Relaxed structures from a DFT study of interstitial H in amorphous InGaZnO4 of low density (5.53 g/cm³)

They can include metastable forms and reference structures, such as a clean host or a free molecule. Learned potentials proposed many of the starting structures, and made any amorphous part.

A periodic cell (24 Ga, 1 H, 24 In, 96 O and 24 Zn atoms, charge -1), relaxed in HSE06:
169
Lattice="13.2654 0 0 0 13.2654 0 0 0 13.2654" pbc="T T T"
O 2.987 5.661 0.03
In 7.634 1.748 0.096
Ga 2.823 1.698 0.278
O 11.402 3.028 0.277
Zn 10.396 9.529 0.681
Zn 13.146 2.198 0.759
O 5.616 4.248 0.828
O 6.739 8.703 0.763
O 3.685 8.621 1.009
O 8.721 10.771 1.027
O 6.259 0.46 1.067
O 8 5.751 1.231
O 4.168 11.955 1.245
O 1.941 0.413 1.329
Zn 10.014 5.977 1.321
In 10.029 12.422 1.347
In 5.126 10.017 1.375
Ga 2.32 11.841 1.386
Zn 3.79 4.66 1.506
O 3.207 2.833 1.658
O 8.174 2.818 1.798
Ga 7.569 7.448 1.77
O 9.413 7.845 1.767
O 12.105 12.558 1.782
Zn 10.214 3.056 1.921
Ga 7.126 4.306 1.887
O 11.21 9.837 2.396
Ga 5.408 13.013 2.515
O 10.193 1.258 2.653
O 0.145 2.117 2.703
O 10.645 4.769 2.688
Zn 3.373 7.777 2.669
O 1.415 11.032 2.739
O 4.003 5.952 2.892
Zn 8.063 10.738 2.88
Zn 12.682 10.918 3.02
O 6.136 11.196 2.97
In 2.302 1.636 3.078
O 6.525 7.386 3.297
Ga 10.176 8.617 3.27
In 12.037 0.706 3.425
O 9.2 12.236 3.393
O 3.887 9.872 3.491
O 3.929 0.366 3.563
O 6.721 4.553 3.733
In 8.482 0.92 3.91
Ga 5.491 5.978 3.924
O 6.457 0.52 4.011
O 11.258 7.378 4.073
O 2.131 8.004 4.089
O 8.698 9.344 4.058
Ga 1.994 9.901 4.139
Ga 10.92 5.563 4.296
Zn 13.255 3.197 4.519
Ga 5.2 10.591 4.534
O 0.042 9.761 4.592
O 12.195 12.294 4.579
O 1.888 2.793 4.675
Zn 7.295 8.31 4.835
O 8.93 2.721 4.969
Ga 4.944 0.435 5.129
Ga 8.001 4.305 5.116
Zn 10.227 11.806 5.062
O 11.886 1.945 5.177
O 12.429 4.852 5.154
O 9.291 5.631 5.172
O 4.732 6.149 5.573
In 2.806 6.958 5.69
In 12.091 8.483 5.663
O 5.863 9.375 5.695
O 2.087 10.893 5.75
O 4.856 11.962 5.764
O 9.412 0.239 5.892
Ga 10.306 1.942 6.033
O 10.873 10.344 6.08
In 13.223 11.289 6.097
O 4.547 1.874 6.167
In 2.949 3.316 6.349
O 1.984 5.163 6.381
O 7.438 7.23 6.423
O 0.336 7.266 6.476
Ga 0.159 5.469 6.582
O 7.15 4.384 6.737
Ga 9.13 6.593 6.935
O 10.634 7.689 6.911
Zn 5.868 5.799 7.123
In 3.623 10.741 7.122
O 2.981 8.404 7.191
O 1.5 2.332 7.487
O 12.989 9.807 7.621
Zn 8.566 0.484 7.67
Ga 5.431 2.432 7.722
In 6.537 8.787 7.662
O 7.147 1.862 7.847
O 9.953 2.148 7.835
O 4.472 4.061 7.792
O 9.799 5.1 7.802
Zn 1.078 8.518 7.761
In 9.935 9.455 7.759
O 8.013 10.247 7.785
O 12.992 12.416 7.912
O 12.986 4.799 8.262
O 2.775 12.274 8.25
In 1.206 0.48 8.364
In 8.332 3.602 8.368
O 5.516 7.1 8.608
O 8.655 7.73 8.616
O 4.833 9.85 8.606
Ga 0.689 3.344 8.846
Ga 12.601 10.935 9.039
O 4.797 1.537 9.186
In 3.555 7.872 9.186
In 11.102 5.424 9.327
O 10.821 10.517 9.334
O 7.986 12.885 9.281
H 8.87 7.231 9.427
O 13.041 1.85 9.488
Zn 11.063 2.107 9.485
Zn 3.747 4.641 9.484
Zn 7.966 10.896 9.545
O 1.527 8.533 9.607
Zn 6.294 0.5 9.725
O 2.139 3.42 9.969
Ga 3.226 12.367 10.027
O 2.741 6.152 10.206
O 2.094 0.523 10.32
O 11.768 7.175 10.307
O 11.127 3.771 10.535
Zn 6.297 7.407 10.498
O 5.024 12.335 10.489
Zn 3.634 2.031 10.602
O 9.307 6.081 10.646
O 6.996 9.278 10.626
O 10.211 0.889 10.692
Ga 8.075 4.67 10.747
In 0.573 7.073 10.734
In 5.076 10.2 10.77
O 13.251 10.98 10.76
O 3.003 10.739 10.863
O 4.479 8.193 11.115
Ga 8.741 13.187 11.132
Zn 0.644 1.487 11.234
Zn 10.542 10.483 11.215
O 4.299 3.858 11.32
O 6.566 5.713 11.263
O 8.711 11.334 11.303
Ga 1.427 10.094 11.513
O 7.048 0.604 11.641
O 0.273 5.247 11.605
Ga 10.414 7.157 11.658
In 2.159 4.487 11.831
O 7.47 3.462 12.128
O 1.334 8.39 12.23
O 9.791 8.813 12.173
O 3.975 1.088 12.323
Ga 5.799 4.349 12.267
Zn 11.823 4.506 12.255
Zn 10.855 1.552 12.374
O 12.71 0.802 12.567
In 3.213 7.554 12.619
In 7.775 9.88 12.588
In 5.368 12.856 12.631
O 1.43 2.637 12.709
O 5.817 10.819 12.714
O 11.109 11.149 12.92
O 11.023 6.12 13.005
O 1.424 11.218 13.124
In 12.868 12.105 13.067
O 9.32 0.493 13.15

A periodic cell (24 Ga, 24 In, 96 O and 24 Zn atoms), relaxed in r2SCAN:
168
Lattice="13.2654 0 0 0 13.2654 0 0 0 13.2654" pbc="T T T"
In 7.649 1.756 0.099
Ga 2.838 1.668 0.248
O 11.415 3.087 0.23
O 5.75 4.214 0.497
Zn 13.164 2.23 0.764
O 6.778 8.751 0.791
Zn 10.448 9.598 0.784
O 8.051 5.821 1.044
O 3.659 8.62 1.028
O 6.268 0.475 1.068
O 8.754 10.808 1.069
O 4.177 11.972 1.233
O 1.935 0.399 1.309
Zn 3.929 4.589 1.264
Zn 10.066 6.014 1.349
In 5.121 10.007 1.397
Ga 2.329 11.81 1.384
In 10.073 12.453 1.369
O 3.33 2.789 1.611
O 8.236 2.878 1.748
Ga 7.173 4.364 1.671
Ga 7.604 7.469 1.751
O 12.164 12.516 1.848
Zn 10.252 3.071 1.908
O 9.45 7.833 1.87
O 11.21 9.824 2.514
Ga 5.411 13.03 2.511
Zn 3.358 7.67 2.623
O 10.228 1.276 2.677
O 0.159 2.143 2.695
O 4.083 5.882 2.659
O 10.558 4.79 2.763
O 1.415 11.031 2.769
Zn 8.047 10.774 2.879
O 6.142 11.238 2.982
In 2.34 1.661 3.05
Zn 12.711 10.864 3.091
O 6.507 7.37 3.237
In 12.101 0.647 3.433
Ga 10.141 8.635 3.397
O 6.761 4.575 3.522
O 3.9 9.906 3.465
O 9.248 12.221 3.451
O 3.93 0.349 3.568
Ga 5.465 5.946 3.82
In 8.504 0.886 3.931
O 6.468 0.559 4.018
O 2.172 7.966 4.066
O 8.619 9.386 4.078
Ga 2.036 9.864 4.123
O 11.127 7.383 4.314
Ga 10.904 5.541 4.392
Zn 0.021 3.208 4.513
Ga 5.187 10.631 4.534
O 1.903 2.795 4.676
O 0.07 9.718 4.676
O 12.152 12.227 4.677
Zn 7.202 8.329 4.772
Ga 7.969 4.284 4.898
Ga 4.945 0.441 5.132
O 8.907 2.643 5.127
Zn 10.234 11.636 5.091
O 11.98 1.878 5.158
O 12.446 4.84 5.184
O 9.355 5.412 5.412
O 4.638 6.045 5.441
In 2.775 6.962 5.74
O 5.79 9.363 5.686
O 2.189 10.897 5.723
O 4.915 11.984 5.8
In 12.072 8.47 5.861
O 9.455 0.127 5.987
Ga 10.439 1.763 6.039
O 10.648 10.046 6.079
In 0.137 11.321 6.104
O 4.505 1.852 6.18
O 7.336 7.103 6.233
In 2.91 3.31 6.389
O 6.93 4.245 6.436
O 1.953 5.162 6.486
Ga 0.135 5.483 6.636
O 0.377 7.284 6.563
Zn 5.791 5.779 7.01
Ga 8.924 6.602 7.028
O 3.007 8.43 7.218
In 3.689 10.741 7.158
O 10.697 7.331 7.326
O 1.353 2.403 7.519
Zn 8.44 0.138 7.603
In 8.441 3.392 7.59
In 6.546 8.816 7.615
O 12.978 9.822 7.597
Ga 5.441 2.433 7.683
O 7.176 1.793 7.819
O 10.195 2.297 7.767
O 4.477 4.059 7.752
Zn 1.145 8.598 7.821
O 7.96 10.467 7.755
In 9.79 9.397 7.875
O 12.991 12.44 7.916
O 12.816 4.867 8.302
O 9.144 5.179 8.259
O 2.752 12.269 8.263
In 1.198 0.527 8.38
O 5.53 7.053 8.466
O 8.374 7.89 8.467
O 4.888 9.848 8.642
Ga 0.619 3.456 8.931
Ga 12.575 10.945 9.036
O 4.81 1.528 9.143
In 10.952 5.856 9.118
In 3.692 7.843 9.208
O 7.947 12.895 9.322
Zn 3.791 4.687 9.425
O 10.8 10.517 9.353
Zn 10.954 2.34 9.575
Zn 7.922 10.883 9.602
O 12.902 2.071 9.669
O 1.586 8.634 9.665
Zn 6.245 0.466 9.754
O 2.185 3.412 9.918
O 2.669 6.136 10.136
Zn 7.383 7.301 10.105
Ga 3.206 12.348 10.055
O 2.052 0.533 10.323
O 11.841 7.323 10.339
O 10.47 4.124 10.526
O 5.023 12.311 10.494
Zn 3.657 2.057 10.555
O 10.157 1.031 10.702
O 6.931 5.463 10.728
In 0.639 7.025 10.665
O 7.12 9.273 10.651
O 9.265 6.517 10.762
In 5.117 10.116 10.814
O 13.237 10.975 10.757
O 3.021 10.736 10.905
Ga 8.703 4.764 11.027
O 4.452 8.175 11.145
Ga 8.734 13.244 11.142
O 4.43 3.896 11.166
Zn 0.625 1.497 11.269
O 0.178 5.07 11.322
Zn 10.593 10.588 11.256
O 8.75 11.399 11.327
Ga 1.427 9.99 11.403
O 7.026 0.651 11.647
Ga 10.574 7.338 11.745
In 2.144 4.47 11.757
Ga 6.057 4.323 11.912
O 7.792 3.445 12.018
Zn 11.795 4.547 12.201
O 1.272 8.32 12.238
O 3.974 1.098 12.256
O 9.9 8.941 12.289
Zn 10.864 1.527 12.418
O 12.704 0.81 12.623
In 3.204 7.558 12.625
In 7.822 9.921 12.617
In 5.351 12.845 12.633
O 1.442 2.65 12.716
O 5.847 10.818 12.728
O 11.08 6.151 13.025
O 11.133 11.24 12.977
O 1.466 11.148 13.122
In 12.953 12.097 13.101
O 9.336 0.5 13.162
O 2.892 5.633 13.246
